Relaxed structures from a DFT study of MgO (Fm-3m); in shear on (001) along [100]

They can include metastable forms, forms that only their symmetry keeps from distorting, and reference structures, such as a clean host or a free molecule. Many lattices were held, and may come from another functional.

The crystal (MgO), relaxed in r2SCAN with its shear strain held at 1.4% and its other strains free:
{"group": "Immm", "cell": {"a": 2.946, "b": 2.987, "c": 4.195}, "sites": [["Mg", "2a", 0, 0, 0], ["O", "2c", 0, 0, 0.5]]}

The crystal (MgO), relaxed in r2SCAN with its shear strain held at 3.5% and its other strains free:
{"group": "C2/m", "cell": {"a": 4.194, "b": 4.192, "c": 2.916, "beta": 133.95}, "sites": [["Mg", "2a", 0, 0, 0], ["O", "2b", 0, 0.5, 0]]}

The crystal (MgO), relaxed in r2SCAN with its shear strain held at 7% and its other strains free:
{"group": "C2/m", "cell": {"a": 4.192, "b": 4.183, "c": 2.869, "beta": 132.79}, "sites": [["Mg", "2a", 0, 0, 0], ["O", "2b", 0, 0.5, 0]]}

The crystal (MgO), relaxed in r2SCAN with its shear strain held at 10.5% and its other strains free:
{"group": "C2/m", "cell": {"a": 4.187, "b": 4.169, "c": 2.827, "beta": 131.5}, "sites": [["Mg", "2a", 0, 0, 0], ["O", "2b", 0, 0.5, 0]]}

The crystal (MgO), relaxed in r2SCAN with its shear strain held at 14% and its other strains free:
{"group": "C2/m", "cell": {"a": 4.177, "b": 4.149, "c": 2.791, "beta": 130.02}, "sites": [["Mg", "2a", 0, 0, 0], ["O", "2b", 0, 0.5, 0]]}

The crystal (MgO), relaxed in r2SCAN with its shear strain held at 17.5% and its other strains free:
{"group": "C2/m", "cell": {"a": 4.159, "b": 4.127, "c": 2.763, "beta": 128.31}, "sites": [["Mg", "2a", 0, 0, 0], ["O", "2b", 0, 0.5, 0]]}

The crystal (MgO), relaxed in r2SCAN with its shear strain held at 21% and its other strains free:
{"group": "C2/m", "cell": {"a": 4.134, "b": 4.1, "c": 2.748, "beta": 126.29}, "sites": [["Mg", "2a", 0, 0, 0], ["O", "2b", 0, 0.5, 0]]}

The crystal (MgO), relaxed in r2SCAN with its shear strain held at 28% and its other strains free:
{"group": "C2/m", "cell": {"a": 4.064, "b": 4.043, "c": 2.796, "beta": 121.11}, "sites": [["Mg", "2a", 0, 0, 0], ["O", "2b", 0, 0.5, 0]]}

The crystal (MgO), relaxed in r2SCAN with its shear strain held at 26.25% and its other strains free:
{"group": "C2/m", "cell": {"a": 4.082, "b": 4.056, "c": 2.773, "beta": 122.51}, "sites": [["Mg", "2a", 0, 0, 0], ["O", "2b", 0, 0.5, 0]]}

The crystal (MgO), relaxed in r2SCAN with its shear strain held at 24.5% and its other strains free:
{"group": "C2/m", "cell": {"a": 4.1, "b": 4.071, "c": 2.758, "beta": 123.84}, "sites": [["Mg", "2a", 0, 0, 0], ["O", "2b", 0, 0.5, 0]]}

The crystal (MgO), relaxed in PBEsol with its shear strain held at 1.4% and its other strains free:
{"group": "Immm", "cell": {"a": 2.957, "b": 2.998, "c": 4.21}, "sites": [["Mg", "2a", 0, 0, 0], ["O", "2c", 0, 0, 0.5]]}

The crystal (MgO), relaxed in PBEsol with its shear strain held at 3.5% and its other strains free:
{"group": "C2/m", "cell": {"a": 4.21, "b": 4.208, "c": 2.927, "beta": 133.95}, "sites": [["Mg", "2a", 0, 0, 0], ["O", "2b", 0, 0.5, 0]]}

The crystal (MgO), relaxed in PBEsol with its shear strain held at 7% and its other strains free:
{"group": "C2/m", "cell": {"a": 4.208, "b": 4.199, "c": 2.88, "beta": 132.79}, "sites": [["Mg", "2a", 0, 0, 0], ["O", "2b", 0, 0.5, 0]]}

The crystal (MgO), relaxed in PBEsol with its shear strain held at 10.5% and its other strains free:
{"group": "C2/m", "cell": {"a": 4.203, "b": 4.184, "c": 2.838, "beta": 131.5}, "sites": [["Mg", "2a", 0, 0, 0], ["O", "2b", 0, 0.5, 0]]}

The crystal (MgO), relaxed in PBEsol with its shear strain held at 14% and its other strains free:
{"group": "C2/m", "cell": {"a": 4.194, "b": 4.164, "c": 2.801, "beta": 130.04}, "sites": [["Mg", "2a", 0, 0, 0], ["O", "2b", 0, 0.5, 0]]}

The crystal (MgO), relaxed in PBEsol with its shear strain held at 17.5% and its other strains free:
{"group": "C2/m", "cell": {"a": 4.177, "b": 4.141, "c": 2.773, "beta": 128.33}, "sites": [["Mg", "2a", 0, 0, 0], ["O", "2b", 0, 0.5, 0]]}

The crystal (MgO), relaxed in PBEsol with its shear strain held at 21% and its other strains free:
{"group": "C2/m", "cell": {"a": 4.152, "b": 4.114, "c": 2.758, "beta": 126.32}, "sites": [["Mg", "2a", 0, 0, 0], ["O", "2b", 0, 0.5, 0]]}

The crystal (MgO), relaxed in PBEsol with its shear strain held at 28% and its other strains free:
{"group": "C2/m", "cell": {"a": 4.083, "b": 4.059, "c": 2.8, "beta": 121.24}, "sites": [["Mg", "2a", 0, 0, 0], ["O", "2b", 0, 0.5, 0]]}

The crystal (MgO), relaxed in PBEsol with its shear strain held at 26.25% and its other strains free:
{"group": "C2/m", "cell": {"a": 4.101, "b": 4.071, "c": 2.78, "beta": 122.6}, "sites": [["Mg", "2a", 0, 0, 0], ["O", "2b", 0, 0.5, 0]]}

The crystal (MgO), relaxed in PBEsol with its shear strain held at 24.5% and its other strains free:
{"group": "C2/m", "cell": {"a": 4.118, "b": 4.086, "c": 2.766, "beta": 123.91}, "sites": [["Mg", "2a", 0, 0, 0], ["O", "2b", 0, 0.5, 0]]}

The crystal (MgO), relaxed in RPBE with the lattice free:
{"group": "Fm-3m", "cell": {"a": 4.29}, "sites": [["Mg", "4a", 0, 0, 0], ["O", "4b", 0, 0, 0.5]]}

The crystal (MgO), relaxed in RPBE with its shear strain held at 1.4% and its other strains free:
{"group": "Immm", "cell": {"a": 3.013, "b": 3.055, "c": 4.29}, "sites": [["Mg", "2a", 0, 0, 0], ["O", "2c", 0, 0, 0.5]]}

The crystal (MgO), relaxed in RPBE with its shear strain held at 3.5% and its other strains free:
{"group": "C2/m", "cell": {"a": 4.289, "b": 4.286, "c": 2.983, "beta": 133.94}, "sites": [["Mg", "2a", 0, 0, 0], ["O", "2b", 0, 0.5, 0]]}

The crystal (MgO), relaxed in RPBE with its shear strain held at 7% and its other strains free:
{"group": "C2/m", "cell": {"a": 4.285, "b": 4.275, "c": 2.936, "beta": 132.74}, "sites": [["Mg", "2a", 0, 0, 0], ["O", "2b", 0, 0.5, 0]]}

The crystal (MgO), relaxed in RPBE with its shear strain held at 10.5% and its other strains free:
{"group": "C2/m", "cell": {"a": 4.278, "b": 4.256, "c": 2.895, "beta": 131.39}, "sites": [["Mg", "2a", 0, 0, 0], ["O", "2b", 0, 0.5, 0]]}

The crystal (MgO), relaxed in RPBE with its shear strain held at 14% and its other strains free:
{"group": "C2/m", "cell": {"a": 4.265, "b": 4.231, "c": 2.861, "beta": 129.82}, "sites": [["Mg", "2a", 0, 0, 0], ["O", "2b", 0, 0.5, 0]]}

The crystal (MgO), relaxed in RPBE with its shear strain held at 17.5% and its other strains free:
{"group": "C2/m", "cell": {"a": 4.24, "b": 4.204, "c": 2.84, "beta": 127.9}, "sites": [["Mg", "2a", 0, 0, 0], ["O", "2b", 0, 0.5, 0]]}

The crystal (MgO), relaxed in RPBE with its shear strain held at 24.5% and its other strains free:
{"group": "C2/m", "cell": {"a": 4.163, "b": 4.138, "c": 2.868, "beta": 122.86}, "sites": [["Mg", "2a", 0, 0, 0], ["O", "2b", 0, 0.5, 0]]}

The crystal (MgO), relaxed in RPBE with its shear strain held at 21% and its other strains free:
{"group": "C2/m", "cell": {"a": 4.204, "b": 4.171, "c": 2.84, "beta": 125.56}, "sites": [["Mg", "2a", 0, 0, 0], ["O", "2b", 0, 0.5, 0]]}
